Relaxed surfaces of VAu5 (C2/m)

Miller indices refer to the conventional cell with roughly a = 9.2 Å, b = 4.1 Å, c = 5.8 Å, beta = 108.4°. A slab's termination, or an adsorbate's site, needn't be the most stable one. Unless it was free, the lattice is the bulk crystal's, which may come from another functional.

A (11-2) slab with O added as an adsorbate (40 Au, 1 O and 8 V atoms, net moment 1.7 μB), relaxed in RPBE with the first 24 atoms held:
49
Lattice="8.8273 0 0 0.1767 10.0985 0 0 0 21.9395" pbc="T T F"
Au 1.391 0.877 6.011
Au 4.258 0.894 5.96
Au 5.738 3.41 6.012
Au 1.479 5.926 6.011
Au 4.346 5.943 5.96
Au 5.826 8.459 6.012
Au 7.265 0.875 6.075
Au 8.806 3.451 6.065
Au 7.353 5.925 6.075
Au 8.895 8.501 6.065
V 2.88 3.422 6.196
V 2.968 8.471 6.196
V 0.033 0.009 8.426
V 0.122 5.058 8.426
Au 1.499 2.526 8.485
Au 4.479 2.521 8.517
Au 2.985 5.026 8.489
Au 1.587 7.576 8.485
Au 4.567 7.571 8.517
Au 3.073 10.075 8.489
Au 5.936 0.055 8.553
Au 7.418 2.517 8.559
Au 6.025 5.104 8.553
Au 7.506 7.566 8.559
Au 0.132 1.605 10.879
Au 3.178 1.68 10.937
Au 1.684 4.186 10.906
Au 4.654 4.187 10.94
Au 7.568 4.191 10.878
Au 0.233 6.653 10.877
Au 1.773 9.243 10.916
Au 7.649 9.242 10.874
V 6.039 1.651 11.003
V 6.135 6.698 10.986
Au 3.26 6.766 11.003
Au 4.727 9.217 10.99
V 3.275 3.288 13.23
Au 7.63 0.791 13.345
Au 7.722 5.835 13.344
Au 6.272 8.3 13.338
Au 1.804 0.774 13.429
Au 4.679 0.793 13.404
Au 0.417 3.3 13.409
Au 6.169 3.259 13.362
Au 1.892 5.798 13.436
Au 4.776 5.833 13.381
Au 0.52 8.346 13.373
V 3.359 8.35 13.745
O 3.435 8.34 15.327

A (11-2) slab (40 Au and 8 V atoms), relaxed in RPBE with the first 24 atoms held:
48
Lattice="8.8273 0 0 0.1767 10.0985 0 0 0 21.9395" pbc="T T F"
Au 1.391 0.877 6.011
Au 4.258 0.894 5.96
Au 5.738 3.41 6.012
Au 1.479 5.926 6.011
Au 4.346 5.943 5.96
Au 5.826 8.459 6.012
Au 7.265 0.875 6.075
Au 8.806 3.451 6.065
Au 7.353 5.925 6.075
Au 8.895 8.501 6.065
V 2.88 3.422 6.196
V 2.968 8.471 6.196
V 0.033 0.009 8.426
V 0.122 5.058 8.426
Au 1.499 2.526 8.485
Au 4.479 2.521 8.517
Au 2.985 5.026 8.489
Au 1.587 7.576 8.485
Au 4.567 7.571 8.517
Au 3.073 10.075 8.489
Au 5.936 0.055 8.553
Au 7.418 2.517 8.559
Au 6.025 5.104 8.553
Au 7.506 7.566 8.559
Au 0.12 1.613 10.886
Au 3.158 1.695 10.945
Au 1.662 4.198 10.915
Au 7.551 4.197 10.884
Au 0.207 6.66 10.884
Au 3.246 6.742 10.945
Au 1.749 9.249 10.912
Au 4.735 9.245 10.948
Au 7.641 9.248 10.882
V 6.021 1.66 11.009
Au 4.644 4.194 10.951
V 6.108 6.709 11.009
V 3.247 3.301 13.236
V 3.342 8.352 13.229
Au 4.654 0.795 13.417
Au 7.611 0.797 13.356
Au 0.395 3.311 13.422
Au 6.15 3.266 13.37
Au 4.743 5.84 13.417
Au 7.699 5.845 13.357
Au 6.244 8.315 13.365
Au 0.487 8.36 13.421
Au 1.784 0.78 13.473
Au 1.872 5.826 13.47
